Relaxed crystal structures

Ni2SbP (Pnma), relaxed in r2SCAN+rVV10:
{"group": "Pnma", "cell": {"a": 13.08, "b": 3.571, "c": 5.013}, "sites": [["Ni", "4c", 0.0745, 0.25, 0.0145], ["Ni", "4c", 0.1199, 0.25, 0.5022], ["Sb", "4c", 0.3029, 0.25, 0.3164], ["P", "4c", 0.4581, 0.25, 0.796]]}

Ni2SbP (P21/c), relaxed in r2SCAN+rVV10:
{"group": "P2_1/c", "cell": {"a": 6.343, "b": 5.018, "c": 7.306, "beta": 90.49}, "sites": [["Ni", "4e", 0.2745, 0.9864, 0.1341], ["Ni", "4e", 0.6812, 1.0004, 0.3874], ["P", "4e", 0.5845, 0.2139, 0.122], ["Sb", "4e", 0.0851, 0.2478, 0.3755]]}

NiP (P63/mmc), relaxed in r2SCAN+rVV10:
{"group": "P6_3/mmc", "cell": {"a": 3.412, "c": 4.847}, "sites": [["Ni", "2a", 0, 0, 0], ["P", "2c", "1/3", "2/3", 0.25]]}

Ni2SbP (P-3m1), relaxed in r2SCAN+rVV10:
{"group": "P-3m1", "cell": {"a": 3.722, "c": 10.331}, "sites": [["Ni", "2d", "2/3", "1/3", 0.0917], ["P", "2d", "1/3", "2/3", 0.1273], ["Ni", "2c", 0, 0, 0.2314], ["Sb", "2d", "2/3", "1/3", 0.3699]]}

Ni2SbP (P21/m), relaxed in r2SCAN+rVV10:
{"group": "P2_1/m", "cell": {"a": 6.801, "b": 3.508, "c": 5.074, "beta": 99.67}, "sites": [["Ni", "2e", 0.1476, 0.25, 0.0216], ["Ni", "2e", 0.2251, 0.25, 0.5473], ["P", "2e", 0.0823, 0.75, 0.7228], ["Sb", "2e", 0.3905, 0.75, 0.2619]]}

Ni2SbP (P-6m2), relaxed in r2SCAN+rVV10:
{"group": "P-6m2", "cell": {"a": 3.655, "c": 5.065}, "sites": [["Ni", "2g", 0, 0, 0.2698], ["Sb", "1c", "1/3", "2/3", 0], ["P", "1f", "2/3", "1/3", 0.5]]}

Ni2SbP (Pbcm), relaxed in r2SCAN+rVV10:
{"group": "Pbcm", "cell": {"a": 7.246, "b": 6.407, "c": 5.007}, "sites": [["Ni", "4c", 0.0902, 0.25, 0], ["Ni", "4c", 0.6668, 0.25, 0], ["Sb", "4d", 0.374, 0.0917, 0.25], ["P", "4d", 0.1191, 0.5705, 0.25]]}

Ni2SbP (P212121), relaxed in r2SCAN+rVV10:
{"group": "P2_12_12_1", "cell": {"a": 6.202, "b": 5.036, "c": 7.627}, "sites": [["Ni", "4a", 0.2189, 0.0384, 0.0727], ["Ni", "4a", 0.8076, -0.0118, 0.8636], ["P", "4a", 0.5627, 0.1874, 0.1144], ["Sb", "4a", 0.4202, 0.7713, 0.862]]}

Ni2SbP (Pmmn), relaxed in r2SCAN+rVV10:
{"group": "Pmmn", "origin": 2, "cell": {"a": 3.654, "b": 5.02, "c": 6.343}, "sites": [["Ni", "4e", 0.25, 0.0065, 0.2085], ["Sb", "2a", 0.25, 0.25, 0.5849], ["P", "2b", 0.25, 0.75, 0.9163]]}

Ni2SbP (Pmma), relaxed in r2SCAN+rVV10:
{"group": "Pmma", "cell": {"a": 5.007, "b": 3.647, "c": 12.732}, "sites": [["Ni", "2a", 0, 0, 0], ["Ni", "2c", 0, 0, 0.5], ["Ni", "4j", 0.0061, 0.5, 0.2146], ["Sb", "2e", 0.25, 0, 0.6803], ["Sb", "2f", 0.25, 0.5, 0.4011], ["P", "2e", 0.25, 0, 0.1535], ["P", "2f", 0.25, 0.5, 0.9307]]}
